Relaxed surfaces of ThSi (I41/amd)

Miller indices refer to the conventional cell with roughly a = 4.2 Å, c = 22.3 Å. A slab's termination, or an adsorbate's site, needn't be the most stable one. Unless it was free, the lattice is the bulk crystal's, which may come from another functional.

A (001) slab (4 Si and 4 Th atoms), relaxed in r2SCAN with the first 4 atoms held:
8
Lattice="4.2216 0 0 0 4.2216 0 0 0 24.2201" pbc="T T F"
Th 0 3.166 6.685
Si 2.111 1.055 7.248
Si 2.111 3.166 8.945
Th 0 1.055 9.655
Th 2.111 3.166 12.092
Si 0 1.055 12.756
Si 2.111 1.055 14.49
Th 0 3.166 15.04

A (001) slab with H added as an adsorbate (1 H, 16 Si and 16 Th atoms), relaxed in r2SCAN with the first 16 atoms held:
33
Lattice="8.4432 0 0 0 8.4432 0 0 0 24.2201" pbc="T T F"
Th 0 3.166 6.685
Th 4.222 3.166 6.685
Th 0 7.388 6.685
Th 4.222 7.388 6.685
Si 2.111 1.055 7.248
Si 6.332 1.055 7.248
Si 2.111 5.277 7.248
Si 6.332 5.277 7.248
Si 2.111 3.166 8.945
Si 6.332 3.166 8.945
Si 2.111 7.388 8.945
Si 6.332 7.388 8.945
Th 0 1.055 9.655
Th 4.222 1.055 9.655
Th 0 5.277 9.655
Th 4.222 5.277 9.655
Th 2.167 3.117 12.097
Th 6.41 3.254 12.101
Th 6.41 7.3 12.101
Th 2.167 7.437 12.097
Si 4.171 5.277 12.715
Si 4.347 1.055 12.761
Si 8.408 1.055 12.75
Si 0.123 5.277 12.827
Si 6.521 1.055 14.329
Si 2.635 1.055 14.487
Si 2.353 5.277 14.465
Si 6.854 5.277 14.651
Th 4.545 3.259 15.021
Th 4.545 7.296 15.021
Th 0.317 2.963 15.145
Th 0.317 7.591 15.145
H 0.36 1.055 16.418

A (001) slab (16 Si and 16 Th atoms), relaxed in r2SCAN with the first 16 atoms held:
32
Lattice="8.4432 0 0 0 8.4432 0 0 0 24.2201" pbc="T T F"
Th 0 3.166 6.685
Th 4.222 3.166 6.685
Th 0 7.388 6.685
Th 4.222 7.388 6.685
Si 2.111 1.055 7.248
Si 6.332 1.055 7.248
Si 2.111 5.277 7.248
Si 6.332 5.277 7.248
Si 2.111 3.166 8.945
Si 6.332 3.166 8.945
Si 2.111 7.388 8.945
Si 6.332 7.388 8.945
Th 0 1.055 9.655
Th 4.222 1.055 9.655
Th 0 5.277 9.655
Th 4.222 5.277 9.655
Th 2.196 3.166 12.097
Th 6.416 3.166 12.097
Th 2.196 7.388 12.097
Th 6.416 7.388 12.097
Si 0.057 1.055 12.745
Si 4.278 1.055 12.746
Si 0.057 5.277 12.745
Si 4.278 5.277 12.746
Si 2.522 1.055 14.515
Si 6.744 1.055 14.512
Si 2.521 5.277 14.514
Si 6.743 5.277 14.515
Th 0.358 3.167 15.042
Th 4.58 3.166 15.042
Th 0.358 7.387 15.042
Th 4.58 7.388 15.042

A (001) slab with N added as an adsorbate (1 N, 16 Si and 16 Th atoms), relaxed in r2SCAN with the first 16 atoms held:
33
Lattice="8.4432 0 0 0 8.4432 0 0 0 24.2201" pbc="T T F"
Th 0 3.166 6.685
Th 4.222 3.166 6.685
Th 0 7.388 6.685
Th 4.222 7.388 6.685
Si 2.111 1.055 7.248
Si 6.332 1.055 7.248
Si 2.111 5.277 7.248
Si 6.332 5.277 7.248
Si 2.111 3.166 8.945
Si 6.332 3.166 8.945
Si 2.111 7.388 8.945
Si 6.332 7.388 8.945
Th 0 1.055 9.655
Th 4.222 1.055 9.655
Th 0 5.277 9.655
Th 4.222 5.277 9.655
Th 6.305 3.191 12.016
Th 6.305 7.363 12.016
Th 2.056 3.148 12.196
Th 2.056 7.406 12.196
Si 4.227 1.055 12.728
Si 8.338 1.055 12.714
Si 4.254 5.277 12.729
Si 8.417 5.277 12.844
Si 6.092 1.055 14.255
Si 6.139 5.277 14.395
Si 1.79 5.277 14.654
Si 2.061 1.055 14.92
Th 4.095 3.199 15.024
Th 4.095 7.355 15.024
Th 8.249 3.004 15.187
Th 8.249 7.55 15.187
N 0.563 1.055 15.949

A (001) slab with N added as an adsorbate (1 N, 16 Si and 16 Th atoms), relaxed in r2SCAN with the first 16 atoms held:
33
Lattice="8.4432 0 0 0 8.4432 0 0 0 24.2201" pbc="T T F"
Th 0 3.166 6.685
Th 4.222 3.166 6.685
Th 0 7.388 6.685
Th 4.222 7.388 6.685
Si 2.111 1.055 7.248
Si 6.332 1.055 7.248
Si 2.111 5.277 7.248
Si 6.332 5.277 7.248
Si 2.111 3.166 8.945
Si 6.332 3.166 8.945
Si 2.111 7.388 8.945
Si 6.332 7.388 8.945
Th 0 1.055 9.655
Th 4.222 1.055 9.655
Th 0 5.277 9.655
Th 4.222 5.277 9.655
Th 6.287 3.12 12.099
Th 2.039 3.254 12.067
Th 2.039 7.3 12.067
Th 6.287 7.434 12.099
Si 4.085 1.055 12.713
Si 4.268 5.277 12.713
Si 0.055 1.055 12.775
Si 8.329 5.277 12.883
Si 2.024 1.055 14.23
Si 5.763 1.055 14.436
Si 6.063 5.277 14.449
Si 1.603 5.277 14.66
Th 3.918 3.255 15.01
Th 3.918 7.299 15.01
Th 8.124 2.88 15.324
Th 8.124 7.674 15.324
N 8.119 1.055 16.372
